Relaxed structures from a DFT study of the etch step (*O)3Zr(OH) + HCl(g) → (*O)3ZrCl + H2O(g) (HCl replacing OH; Zr in place of the reacting Si atom) on α-cristobalite SiO2(101) with 4.9 single silanols per nm²

They can include metastable forms, forms that only their symmetry keeps from distorting, and reference structures, such as a clean host or a free molecule. Many lattices were held, and may come from another functional. Learned potentials proposed many of the starting structures, and made any amorphous part.

A slab (16 H, 64 O, 31 Si and 1 Zr atoms), relaxed in r2SCAN+rVV10 with the first 40 atoms held:
112
Lattice="12.8567 0 0 -2.0524 12.6918 0 0 0 22.5" pbc="T T F"
H 7.08 2.814 6
H 3.353 5.987 6
H -0.375 9.16 6
H 8.755 12.333 6
H 1.73 0.184 6.474
H 10.859 3.357 6.474
H 7.132 6.53 6.474
H 3.405 9.703 6.474
O 5.86 1.102 7.332
O 2.133 4.275 7.332
O 11.262 7.448 7.332
O 7.535 10.621 7.332
Si 6.589 2.542 7.355
Si 2.862 5.715 7.355
Si -0.866 8.888 7.355
Si 8.264 12.061 7.355
Si 2.254 0.295 7.843
O 9.267 0.518 7.774
Si 11.383 3.467 7.843
O 5.539 3.691 7.774
Si 7.656 6.64 7.843
O 1.812 6.864 7.774
Si 3.929 9.813 7.843
O 10.941 10.037 7.774
O 0 2.816 7.898
O 9.129 5.989 7.898
O 5.402 9.162 7.898
O 1.675 12.335 7.898
Si 5.232 0.017 8.345
O 2.383 1.84 8.29
Si 1.505 3.19 8.345
O 11.512 5.013 8.29
Si 10.634 6.363 8.345
O 7.785 8.186 8.29
Si 6.907 9.536 8.345
O 4.058 11.358 8.29
O 7.806 2.577 8.414
O 4.078 5.75 8.414
O 0.351 8.923 8.414
O 9.481 12.096 8.414
Si 9.106 1.717 8.862
O 10.408 2.674 8.864
Si 5.379 4.892 8.854
O 6.681 5.847 8.864
Si 1.651 8.066 8.852
O 2.955 9.021 8.867
Si 10.779 11.239 8.852
O -0.774 12.193 8.864
O 5.213 0.625 9.843
O 1.541 3.885 9.8
O 10.653 7.024 9.817
O 6.934 10.146 9.834
O 8.924 1.161 10.374
O 5.196 4.311 10.352
O 1.46 7.493 10.351
O 10.57 10.673 10.352
Si 4.38 0.456 11.216
O 0.137 2.22 11.214
Si 0.866 3.663 11.241
O 9.091 5.465 11.232
O 5.563 8.348 11.22
Si 6.214 9.832 11.237
O 1.557 11.719 11.219
Si 9.953 6.835 11.252
O 3.348 1.694 11.397
O 5.088 10.941 11.545
O -0.18 4.854 11.553
O 8.986 8.089 11.568
Si 9.475 1.454 11.882
Si 5.66 4.451 11.898
Si 1.913 7.728 11.889
Si 11.028 10.906 11.888
O 10.943 0.817 12.076
O 9.619 3.048 12.133
O 7.153 3.88 12.131
O 3.382 7.12 12.159
O 2.018 9.303 12.241
O -0.403 10.205 12.166
O -1.614 12.472 12.223
Si 12.484 1.173 12.346
Si 8.685 4.348 12.342
O 2.015 3.729 12.386
O 5.712 5.993 12.367
O 11.102 6.81 12.393
Si 4.946 7.409 12.4
O 7.334 9.979 12.41
Si 1.133 10.649 12.372
O 5.392 0.541 12.475
Si 3.263 2.728 12.653
Si -0.422 5.951 12.724
Si 8.698 9.166 12.744
O 4.62 3.595 12.797
O 0.844 6.956 12.831
O 8.492 0.756 12.949
O 9.922 10.217 12.851
Zr 4.911 12.21 13
O -0.144 1.847 13.813
O 8.91 4.983 13.827
O 5.17 8.147 13.839
O 1.361 11.331 13.835
O 2.872 1.919 14.015
H 3.235 1.029 14.127
H 0.774 1.813 14.13
O -0.765 5.198 14.128
O 8.364 8.405 14.145
H 9.821 4.944 14.154
H 6.088 8.161 14.151
H -0.376 4.327 14.274
H 8.8 7.563 14.323
H 2.217 11.169 14.264
O 4.342 11.159 14.567
H 4.517 10.227 14.752

A slab (16 H, 64 O, 31 Si and 1 Zr atoms), relaxed in r2SCAN+rVV10 with the first 40 atoms held:
112
Lattice="12.8567 0 0 -2.0524 12.6918 0 0 0 25" pbc="T T F"
H 7.08 2.814 6
H 3.353 5.987 6
H -0.375 9.16 6
H 8.755 12.333 6
H 1.73 0.184 6.474
H 10.859 3.357 6.474
H 7.132 6.53 6.474
H 3.405 9.703 6.474
O 5.86 1.102 7.332
O 2.133 4.275 7.332
O 11.262 7.448 7.332
O 7.535 10.621 7.332
Si 6.589 2.542 7.355
Si 2.862 5.715 7.355
Si -0.866 8.888 7.355
Si 8.264 12.061 7.355
Si 2.254 0.295 7.843
O 9.267 0.518 7.774
Si 11.383 3.467 7.843
O 5.539 3.691 7.774
Si 7.656 6.64 7.843
O 1.812 6.864 7.774
Si 3.929 9.813 7.843
O 10.941 10.037 7.774
O 0 2.816 7.898
O 9.129 5.989 7.898
O 5.402 9.162 7.898
O 1.675 12.335 7.898
Si 5.232 0.017 8.345
O 2.383 1.84 8.29
Si 1.505 3.19 8.345
O 11.512 5.013 8.29
Si 10.634 6.363 8.345
O 7.785 8.186 8.29
Si 6.907 9.536 8.345
O 4.058 11.358 8.29
O 7.806 2.577 8.414
O 4.078 5.75 8.414
O 0.351 8.923 8.414
O 9.481 12.096 8.414
Si 9.106 1.717 8.862
O 10.408 2.675 8.864
Si 5.379 4.892 8.854
O 6.681 5.847 8.864
Si 1.651 8.065 8.852
O 2.955 9.021 8.866
Si 10.779 11.239 8.852
O -0.774 12.192 8.864
O 5.214 0.622 9.845
O 1.539 3.885 9.8
O 10.653 7.024 9.817
O 6.934 10.145 9.834
O 8.925 1.162 10.374
O 5.195 4.311 10.351
O 1.459 7.493 10.351
O 10.566 10.673 10.351
Si 4.379 0.452 11.217
O 0.138 2.217 11.215
Si 0.865 3.662 11.241
O 9.091 5.462 11.227
O 5.565 8.343 11.218
Si 6.214 9.828 11.237
O 1.554 11.716 11.217
Si 9.952 6.832 11.252
O 3.348 1.691 11.396
O 5.086 10.935 11.546
O -0.183 4.85 11.555
O 8.984 8.085 11.569
Si 9.474 1.454 11.884
Si 5.66 4.448 11.898
Si 1.911 7.726 11.889
Si 11.025 10.904 11.887
O 10.942 0.818 12.08
O 9.618 3.048 12.134
O 7.153 3.878 12.128
O 3.381 7.119 12.158
O 2.015 9.3 12.246
O -0.406 10.2 12.16
O -1.616 12.469 12.224
Si 12.484 1.172 12.349
Si 8.684 4.348 12.34
O 2.016 3.728 12.384
O 5.71 5.989 12.37
O 11.1 6.806 12.394
Si 4.945 7.406 12.398
O 7.332 9.976 12.41
Si 1.128 10.646 12.371
O 5.389 0.533 12.478
Si 3.263 2.726 12.651
Si -0.423 5.948 12.726
Si 8.696 9.163 12.745
O 4.621 3.59 12.796
O 0.843 6.953 12.83
O 8.489 0.755 12.948
O 9.92 10.213 12.85
Zr 4.912 12.204 13.001
O -0.142 1.845 13.814
O 8.907 4.987 13.823
O 5.17 8.147 13.836
O 1.351 11.331 13.833
O 2.87 1.918 14.013
H 3.236 1.03 14.128
H 0.777 1.812 14.13
O -0.765 5.197 14.13
H 6.088 8.161 14.147
O 8.36 8.402 14.146
H 9.816 4.945 14.154
H -0.374 4.327 14.279
H 8.794 7.56 14.323
H 2.199 11.159 14.272
O 4.362 11.155 14.575
H 4.528 10.219 14.747

A slab (1 Cl, 17 H, 64 O, 31 Si and 1 Zr atoms), relaxed in r2SCAN+rVV10 with the first 40 atoms held:
114
Lattice="12.8567 0 0 -2.0524 12.6918 0 0 0 25" pbc="T T F"
H 7.08 2.814 6
H 3.353 5.987 6
H -0.375 9.16 6
H 8.755 12.333 6
H 1.73 0.184 6.474
H 10.859 3.357 6.474
H 7.132 6.53 6.474
H 3.405 9.703 6.474
O 5.86 1.102 7.332
O 2.133 4.275 7.332
O 11.262 7.448 7.332
O 7.535 10.621 7.332
Si 6.589 2.542 7.355
Si 2.862 5.715 7.355
Si -0.866 8.888 7.355
Si 8.264 12.061 7.355
Si 2.254 0.295 7.843
O 9.267 0.518 7.774
Si 11.383 3.467 7.843
O 5.539 3.691 7.774
Si 7.656 6.64 7.843
O 1.812 6.864 7.774
Si 3.929 9.813 7.843
O 10.941 10.037 7.774
O 0 2.816 7.898
O 9.129 5.989 7.898
O 5.402 9.162 7.898
O 1.675 12.335 7.898
Si 5.232 0.017 8.345
O 2.383 1.84 8.29
Si 1.505 3.19 8.345
O 11.512 5.013 8.29
Si 10.634 6.363 8.345
O 7.785 8.186 8.29
Si 6.907 9.536 8.345
O 4.058 11.358 8.29
O 7.806 2.577 8.414
O 4.078 5.75 8.414
O 0.351 8.923 8.414
O 9.481 12.096 8.414
Si 1.648 8.065 8.847
Si 10.779 11.239 8.845
Si 9.107 1.717 8.86
O 10.408 2.676 8.864
Si 5.378 4.89 8.853
O 6.68 5.849 8.865
O 2.955 9.017 8.871
O -0.772 12.19 8.868
O 5.259 0.639 9.832
O 1.582 3.864 9.807
O 10.663 7.029 9.819
O 6.843 10.176 9.829
O 5.204 4.293 10.345
O 1.42 7.483 10.336
O 10.564 10.649 10.334
O 8.962 1.143 10.369
O 0.267 2.103 11.188
O 9.248 5.347 11.212
O 1.795 11.605 11.219
Si 4.555 0.376 11.258
Si 0.963 3.56 11.258
Si 10.06 6.74 11.284
O 5.712 8.314 11.31
Si 6.3 9.826 11.309
O 3.458 1.539 11.527
O -0.113 4.705 11.617
O 9.047 7.916 11.729
Si 1.998 7.611 11.84
Si -1.698 10.821 11.827
Si 9.575 1.389 11.857
Si 5.739 4.385 11.872
O 3.48 6.983 11.912
O -0.258 10.103 11.949
O 5.183 10.825 11.898
O 11.042 0.732 12.011
O 7.241 3.804 12.018
O 9.715 2.967 12.171
O -1.497 12.374 12.217
Si 12.586 1.068 12.315
Si 8.76 4.261 12.316
O 2.125 9.163 12.298
O 7.577 9.994 12.301
Si 1.26 10.531 12.301
O 5.642 0.465 12.44
O 2.122 3.617 12.389
O 5.801 5.913 12.38
O 11.253 6.73 12.373
Si 4.999 7.308 12.368
Si 3.379 2.647 12.713
O 4.74 3.512 12.795
Si -0.307 5.844 12.752
O 0.995 6.806 12.827
Si 8.856 9.129 12.771
O 8.612 0.686 12.947
O 10.144 10.092 12.855
Zr 5.062 12.219 13.297
O 1.419 11.274 13.743
O -0.071 1.737 13.788
O 8.881 4.913 13.803
O 5.091 7.887 13.881
H 4.992 8.832 14.035
H 0.835 1.695 14.134
O 3.005 1.944 14.135
H 9.772 4.943 14.178
O -0.658 5.151 14.182
H -0.314 4.262 14.332
O 8.507 8.635 14.289
H 3.556 1.204 14.419
H 8.243 7.716 14.408
H 6.904 10.003 14.453
H 1.4 10.748 14.547
O 6.108 10.548 14.608
H 5.989 10.681 15.557
Cl 4.11 12.439 15.556

A slab (1 Cl, 17 H, 64 O, 31 Si and 1 Zr atoms), relaxed in r2SCAN+rVV10 with the first 40 atoms held:
114
Lattice="12.8567 0 0 -2.0524 12.6918 0 0 0 25" pbc="T T F"
H 7.08 2.814 6
H 3.353 5.987 6
H -0.375 9.16 6
H 8.755 12.333 6
H 1.73 0.184 6.474
H 10.859 3.357 6.474
H 7.132 6.53 6.474
H 3.405 9.703 6.474
O 5.86 1.102 7.332
O 2.133 4.275 7.332
O 11.262 7.448 7.332
O 7.535 10.621 7.332
Si 6.589 2.542 7.355
Si 2.862 5.715 7.355
Si -0.866 8.888 7.355
Si 8.264 12.061 7.355
Si 2.254 0.295 7.843
O 9.267 0.518 7.774
Si 11.383 3.467 7.843
O 5.539 3.691 7.774
Si 7.656 6.64 7.843
O 1.812 6.864 7.774
Si 3.929 9.813 7.843
O 10.941 10.037 7.774
O 0 2.816 7.898
O 9.129 5.989 7.898
O 5.402 9.162 7.898
O 1.675 12.335 7.898
Si 5.232 0.017 8.345
O 2.383 1.84 8.29
Si 1.505 3.19 8.345
O 11.512 5.013 8.29
Si 10.634 6.363 8.345
O 7.785 8.186 8.29
Si 6.907 9.536 8.345
O 4.058 11.358 8.29
O 7.806 2.577 8.414
O 4.078 5.75 8.414
O 0.351 8.923 8.414
O 9.481 12.096 8.414
Si 1.643 8.062 8.846
Si 10.78 11.239 8.847
Si 9.108 1.721 8.856
O 10.41 2.676 8.865
Si 5.378 4.894 8.859
O 6.683 5.845 8.862
O 2.952 9.015 8.87
O -0.772 12.191 8.866
O 5.239 0.615 9.848
O 1.558 3.87 9.805
O 10.698 7.024 9.81
O 6.902 10.115 9.862
O 1.362 7.475 10.32
O 10.564 10.666 10.341
O 8.946 1.17 10.37
O 5.205 4.326 10.364
Si 4.455 0.407 11.242
O 0.205 2.144 11.198
Si 0.905 3.601 11.248
O 9.163 5.402 11.174
Si 10.013 6.777 11.238
O 1.666 11.652 11.232
O 5.609 8.288 11.272
Si 6.273 9.757 11.312
O 3.393 1.61 11.457
O -0.172 4.754 11.584
O 9.028 8.009 11.566
Si 1.923 7.622 11.828
O 5.176 10.865 11.752
Si 9.523 1.447 11.866
Si 5.682 4.445 11.911
O 3.386 6.963 11.886
Si 11.083 10.857 11.86
O 10.982 0.793 12.059
O 7.187 3.879 12.104
O -0.342 10.138 12.057
O 9.652 3.029 12.177
O 2.054 9.186 12.239
O -1.569 12.414 12.237
Si 12.532 1.118 12.339
Si 8.717 4.34 12.32
Si 1.196 10.548 12.323
O 2.057 3.669 12.387
O 5.714 5.964 12.444
O 11.156 6.748 12.382
Si 4.875 7.351 12.395
O 5.49 0.493 12.486
O 7.432 9.864 12.457
Si 3.31 2.685 12.679
Si -0.387 5.874 12.737
O 4.673 3.539 12.797
O 0.899 6.851 12.823
Si 8.813 9.075 12.76
O 10.012 10.152 12.844
O 8.525 0.738 12.919
Zr 4.988 12.216 13.122
O -0.108 1.8 13.803
O 8.932 5.049 13.777
O 4.743 8.103 13.794
O 1.447 11.262 13.773
H 0.806 1.769 14.132
O 2.92 1.915 14.066
H 9.829 4.981 14.138
H 3.356 1.072 14.24
O -0.749 5.151 14.151
H 8.765 7.325 14.157
O 8.698 8.291 14.187
H -0.374 4.276 14.311
H 5.421 8.203 14.518
H 1.594 10.689 14.531
H 7.307 8.606 15.345
Cl 4.744 11.484 15.394
O 6.419 8.571 15.747
H 6.187 9.483 15.962

A slab (1 Cl, 17 H, 64 O, 31 Si and 1 Zr atoms), relaxed in r2SCAN+rVV10 with the first 40 atoms held:
114
Lattice="12.8567 0 0 -2.0524 12.6918 0 0 0 25" pbc="T T F"
H 7.08 2.814 6
H 3.353 5.987 6
H -0.375 9.16 6
H 8.755 12.333 6
H 1.73 0.184 6.474
H 10.859 3.357 6.474
H 7.132 6.53 6.474
H 3.405 9.703 6.474
O 5.86 1.102 7.332
O 2.133 4.275 7.332
O 11.262 7.448 7.332
O 7.535 10.621 7.332
Si 6.589 2.542 7.355
Si 2.862 5.715 7.355
Si -0.866 8.888 7.355
Si 8.264 12.061 7.355
Si 2.254 0.295 7.843
O 9.267 0.518 7.774
Si 11.383 3.467 7.843
O 5.539 3.691 7.774
Si 7.656 6.64 7.843
O 1.812 6.864 7.774
Si 3.929 9.813 7.843
O 10.941 10.037 7.774
O 0 2.816 7.898
O 9.129 5.989 7.898
O 5.402 9.162 7.898
O 1.675 12.335 7.898
Si 5.232 0.017 8.345
O 2.383 1.84 8.29
Si 1.505 3.19 8.345
O 11.512 5.013 8.29
Si 10.634 6.363 8.345
O 7.785 8.186 8.29
Si 6.907 9.536 8.345
O 4.058 11.358 8.29
O 7.806 2.577 8.414
O 4.078 5.75 8.414
O 0.351 8.923 8.414
O 9.481 12.096 8.414
Si 10.775 11.238 8.848
Si 9.107 1.718 8.859
O 10.408 2.676 8.864
Si 5.379 4.892 8.856
O 6.681 5.847 8.865
Si 1.652 8.067 8.856
O 2.957 9.021 8.866
O -0.774 12.188 8.865
O 5.229 0.613 9.849
O 1.541 3.877 9.804
O 10.656 7.022 9.818
O 6.94 10.145 9.833
O 10.517 10.665 10.335
O 8.931 1.155 10.368
O 5.194 4.315 10.357
O 1.469 7.524 10.369
Si 4.405 0.422 11.226
O 0.162 2.191 11.221
O 9.11 5.438 11.222
O 5.581 8.324 11.209
Si 6.228 9.809 11.232
O 1.562 11.695 11.194
Si 0.881 3.639 11.252
Si 9.961 6.814 11.253
O 3.379 1.662 11.414
O 5.091 10.908 11.548
O -0.168 4.824 11.576
O 8.981 8.057 11.578
Si 9.489 1.437 11.874
Si 5.66 4.437 11.905
Si 1.909 7.745 11.915
Si 11.012 10.87 11.86
O 10.956 0.801 12.07
O 9.62 3.027 12.145
O 7.159 3.876 12.125
O -0.42 10.139 12.052
O 3.387 7.156 12.182
O -1.61 12.43 12.21
Si 12.501 1.139 12.347
Si 8.693 4.334 12.341
O 1.991 9.312 12.323
Si 1.084 10.652 12.345
O 2.038 3.702 12.388
O 5.698 5.977 12.389
O 11.111 6.79 12.391
Si 4.958 7.405 12.402
O 7.343 9.962 12.406
O 5.417 0.468 12.49
Si 3.279 2.696 12.668
Si -0.414 5.933 12.735
O 4.637 3.566 12.805
O 0.851 6.938 12.838
Si 8.7 9.14 12.75
O 8.501 0.721 12.928
O 9.931 10.181 12.851
Zr 4.95 12.158 13.013
O 1.222 11.47 13.74
O -0.127 1.795 13.818
O 8.915 4.978 13.821
O 5.233 8.163 13.83
O 2.89 1.879 14.023
H 3.19 0.959 14.088
H 0.792 1.77 14.135
O -0.769 5.199 14.145
H 6.15 8.097 14.147
H 9.822 4.933 14.157
O 8.349 8.385 14.151
H -0.347 4.353 14.331
H 8.81 7.563 14.356
H 4.883 9.992 14.459
O 4.703 10.945 14.595
H 1.425 11.021 14.583
H 3.554 10.792 15.606
Cl 2.477 10.546 16.403

A slab (1 Cl, 17 H, 64 O, 31 Si and 1 Zr atoms), relaxed in r2SCAN+rVV10 with the first 40 atoms held:
114
Lattice="12.8567 0 0 -2.0524 12.6918 0 0 0 25" pbc="T T F"
H 7.08 2.814 6
H 3.353 5.987 6
H -0.375 9.16 6
H 8.755 12.333 6
H 1.73 0.184 6.474
H 10.859 3.357 6.474
H 7.132 6.53 6.474
H 3.405 9.703 6.474
O 5.86 1.102 7.332
O 2.133 4.275 7.332
O 11.262 7.448 7.332
O 7.535 10.621 7.332
Si 6.589 2.542 7.355
Si 2.862 5.715 7.355
Si -0.866 8.888 7.355
Si 8.264 12.061 7.355
Si 2.254 0.295 7.843
O 9.267 0.518 7.774
Si 11.383 3.467 7.843
O 5.539 3.691 7.774
Si 7.656 6.64 7.843
O 1.812 6.864 7.774
Si 3.929 9.813 7.843
O 10.941 10.037 7.774
O 0 2.816 7.898
O 9.129 5.989 7.898
O 5.402 9.162 7.898
O 1.675 12.335 7.898
Si 5.232 0.017 8.345
O 2.383 1.84 8.29
Si 1.505 3.19 8.345
O 11.512 5.013 8.29
Si 10.634 6.363 8.345
O 7.785 8.186 8.29
Si 6.907 9.536 8.345
O 4.058 11.358 8.29
O 7.806 2.577 8.414
O 4.078 5.75 8.414
O 0.351 8.923 8.414
O 9.481 12.096 8.414
Si 10.775 11.238 8.848
Si 9.108 1.718 8.859
O 10.409 2.677 8.864
Si 5.38 4.893 8.854
O 6.681 5.848 8.864
Si 1.651 8.065 8.85
O 2.954 9.022 8.868
O -0.774 12.188 8.866
O 5.205 0.622 9.848
O 1.548 3.877 9.803
O 10.67 7.027 9.815
O 6.923 10.152 9.834
O 1.461 7.481 10.345
O 10.526 10.658 10.334
O 8.945 1.158 10.371
O 5.204 4.314 10.354
Si 4.413 0.44 11.249
O 0.193 2.173 11.22
O 9.13 5.434 11.207
Si 9.979 6.81 11.249
O 5.593 8.326 11.21
Si 6.236 9.813 11.248
O 1.599 11.696 11.233
Si 0.894 3.63 11.25
O 3.376 1.665 11.475
O -0.174 4.801 11.57
O 8.996 8.047 11.577
O 5.102 10.899 11.613
Si 9.519 1.445 11.872
Si 5.691 4.445 11.894
Si 1.928 7.693 11.881
Si 11.032 10.854 11.857
O -0.399 10.117 12.042
O 10.982 0.8 12.067
O 9.656 3.035 12.139
O 7.185 3.868 12.106
O 3.405 7.095 12.129
O -1.588 12.41 12.211
Si 12.532 1.124 12.347
Si 8.715 4.333 12.328
O 2.017 9.263 12.26
Si 1.115 10.604 12.328
O 2.045 3.716 12.388
O 5.746 5.985 12.373
O 11.129 6.781 12.388
Si 4.965 7.393 12.388
O 7.371 9.956 12.405
O 5.456 0.51 12.482
Si 3.298 2.736 12.703
Si -0.403 5.913 12.728
O 4.665 3.592 12.805
O 0.873 6.907 12.826
Si 8.72 9.126 12.752
O 8.531 0.746 12.935
O 9.958 10.162 12.855
Zr 4.971 12.203 13.039
O -0.088 1.775 13.819
O 8.931 4.988 13.806
O 5.166 8.147 13.824
O 1.302 11.349 13.758
H 0.829 1.744 14.14
O 2.904 2.022 14.106
O -0.753 5.186 14.144
H 9.835 4.931 14.15
H 6.078 8.16 14.151
O 8.38 8.368 14.153
H -0.327 4.341 14.329
H 8.768 7.498 14.303
H 3.513 1.393 14.525
H 1.129 10.89 14.583
O 4.668 11.272 14.783
H 4.624 10.313 14.898
H 3.6 12.107 15.668
Cl 4.82 0.285 16.26

A slab (1 Cl, 15 H, 63 O, 31 Si and 1 Zr atoms), relaxed in r2SCAN+rVV10 with the first 40 atoms held:
111
Lattice="12.8567 0 0 -2.0524 12.6918 0 0 0 25" pbc="T T F"
H 7.08 2.814 6
H 3.353 5.987 6
H -0.375 9.16 6
H 8.755 12.333 6
H 1.73 0.184 6.474
H 10.859 3.357 6.474
H 7.132 6.53 6.474
H 3.405 9.703 6.474
O 5.86 1.102 7.332
O 2.133 4.275 7.332
O 11.262 7.448 7.332
O 7.535 10.621 7.332
Si 6.589 2.542 7.355
Si 2.862 5.715 7.355
Si -0.866 8.888 7.355
Si 8.264 12.061 7.355
Si 2.254 0.295 7.843
O 9.267 0.518 7.774
Si 11.383 3.467 7.843
O 5.539 3.691 7.774
Si 7.656 6.64 7.843
O 1.812 6.864 7.774
Si 3.929 9.813 7.843
O 10.941 10.037 7.774
O 0 2.816 7.898
O 9.129 5.989 7.898
O 5.402 9.162 7.898
O 1.675 12.335 7.898
Si 5.232 0.017 8.345
O 2.383 1.84 8.29
Si 1.505 3.19 8.345
O 11.512 5.013 8.29
Si 10.634 6.363 8.345
O 7.785 8.186 8.29
Si 6.907 9.536 8.345
O 4.058 11.358 8.29
O 7.806 2.577 8.414
O 4.078 5.75 8.414
O 0.351 8.923 8.414
O 9.481 12.096 8.414
Si 9.108 1.72 8.855
O 10.409 2.676 8.864
Si 5.379 4.892 8.854
O 6.68 5.847 8.864
Si 1.649 8.065 8.85
O 2.954 9.02 8.868
Si 10.777 11.238 8.85
O -0.773 12.189 8.866
O 5.232 0.618 9.847
O 1.55 3.874 9.805
O 10.677 7.025 9.813
O 6.895 10.151 9.841
O 5.201 4.297 10.346
O 1.438 7.488 10.344
O 10.546 10.667 10.343
O 8.945 1.159 10.366
Si 4.432 0.433 11.236
O 0.188 2.168 11.215
Si 0.893 3.624 11.25
O 9.123 5.438 11.198
Si 9.982 6.808 11.246
O 5.595 8.333 11.241
O 1.617 11.691 11.232
Si 6.244 9.816 11.28
O 3.386 1.654 11.434
O -0.171 4.793 11.575
O 9.009 8.05 11.571
O 5.128 10.905 11.704
Si 9.517 1.458 11.86
Si 5.688 4.433 11.887
Si 1.929 7.678 11.875
Si 11.048 10.861 11.868
O 10.971 0.8 12.072
O 9.661 3.045 12.129
O 7.184 3.856 12.098
O 3.4 7.056 12.072
O -0.374 10.144 12.063
O -1.588 12.421 12.231
Si 12.52 1.13 12.348
Si 8.71 4.338 12.318
O 2.032 9.247 12.27
Si 1.15 10.597 12.334
O 2.047 3.698 12.388
O 5.746 5.972 12.356
O 11.131 6.771 12.386
Si 4.949 7.374 12.39
O 7.401 9.949 12.414
O 5.458 0.518 12.485
Si 3.301 2.711 12.67
Si -0.402 5.906 12.733
O 4.66 3.574 12.796
O 0.874 6.899 12.828
Si 8.746 9.116 12.762
O 8.509 0.776 12.92
O 9.981 10.158 12.859
Zr 4.97 12.244 13.1
O -0.109 1.802 13.814
O 8.92 4.993 13.797
O 5.056 8.082 13.841
O 1.367 11.339 13.774
O 2.917 1.924 14.048
H 0.807 1.774 14.134
H 9.822 4.941 14.146
O -0.754 5.175 14.145
H 3.335 1.066 14.196
H 5.93 8.211 14.228
O 8.445 8.355 14.164
H -0.362 4.309 14.308
H 8.763 7.45 14.27
H 1.526 10.79 14.548
Cl 4.671 11.419 15.31

A slab (1 Cl, 15 H, 63 O, 31 Si and 1 Zr atoms), relaxed in r2SCAN+rVV10 with the first 40 atoms held:
111
Lattice="12.8567 0 0 -2.0524 12.6918 0 0 0 25" pbc="T T F"
H 7.08 2.814 6
H 3.353 5.987 6
H -0.375 9.16 6
H 8.755 12.333 6
H 1.73 0.184 6.474
H 10.859 3.357 6.474
H 7.132 6.53 6.474
H 3.405 9.703 6.474
O 5.86 1.102 7.332
O 2.133 4.275 7.332
O 11.262 7.448 7.332
O 7.535 10.621 7.332
Si 6.589 2.542 7.355
Si 2.862 5.715 7.355
Si -0.866 8.888 7.355
Si 8.264 12.061 7.355
Si 2.254 0.295 7.843
O 9.267 0.518 7.774
Si 11.383 3.467 7.843
O 5.539 3.691 7.774
Si 7.656 6.64 7.843
O 1.812 6.864 7.774
Si 3.929 9.813 7.843
O 10.941 10.037 7.774
O 0 2.816 7.898
O 9.129 5.989 7.898
O 5.402 9.162 7.898
O 1.675 12.335 7.898
Si 5.232 0.017 8.345
O 2.383 1.84 8.29
Si 1.505 3.19 8.345
O 11.512 5.013 8.29
Si 10.634 6.363 8.345
O 7.785 8.186 8.29
Si 6.907 9.536 8.345
O 4.058 11.358 8.29
O 7.806 2.577 8.414
O 4.078 5.75 8.414
O 0.351 8.923 8.414
O 9.481 12.096 8.414
Si 10.778 11.239 8.847
Si 9.107 1.719 8.855
O 10.409 2.675 8.863
Si 5.377 4.891 8.853
O 6.679 5.846 8.865
Si 1.65 8.065 8.851
O 2.955 9.021 8.868
O -0.771 12.189 8.865
O 5.241 0.618 9.848
O 1.564 3.884 9.798
O 10.645 7.018 9.822
O 6.915 10.138 9.843
O 5.181 4.29 10.34
O 10.549 10.669 10.338
O 8.945 1.144 10.361
O 1.445 7.501 10.35
Si 4.449 0.419 11.237
O 0.2 2.178 11.191
Si 0.906 3.632 11.242
O 1.654 11.668 11.229
O 9.121 5.452 11.261
Si 9.982 6.822 11.28
O 5.59 8.332 11.265
Si 6.27 9.799 11.279
O 3.391 1.625 11.446
O -0.155 4.798 11.571
O 9.024 8.072 11.629
O 5.144 10.901 11.665
Si 9.537 1.452 11.847
Si 5.689 4.405 11.875
Si 1.938 7.674 11.882
Si 11.069 10.878 11.853
O 10.995 0.793 12.041
O 7.181 3.81 12.043
O -0.36 10.14 12.036
O 9.669 3.038 12.103
O 3.412 7.054 12.075
O -1.546 12.44 12.2
Si 12.54 1.136 12.323
Si 8.693 4.311 12.332
O 2.046 9.241 12.303
Si 1.157 10.591 12.331
O 2.062 3.691 12.38
O 5.749 5.94 12.354
O 11.158 6.775 12.388
Si 4.968 7.345 12.401
O 7.404 9.943 12.428
O 5.482 0.498 12.486
Si 3.303 2.694 12.672
Si -0.387 5.901 12.741
O 4.669 3.545 12.795
O 0.892 6.894 12.836
Si 8.779 9.16 12.812
O 8.546 0.756 12.92
O 10.002 10.216 12.86
Zr 5.006 12.224 13.061
O -0.106 1.811 13.79
O 8.795 4.868 13.847
O 1.341 11.356 13.767
O 5.245 7.932 13.886
O 2.91 1.91 14.05
H 0.809 1.792 14.119
H 3.279 1.024 14.167
H 9.673 5.073 14.194
O -0.708 5.16 14.15
H 4.911 8.792 14.17
H -0.413 4.247 14.253
O 8.667 8.498 14.277
H 7.871 7.992 14.475
H 1.347 10.819 14.564
Cl 4.71 11.045 15.133
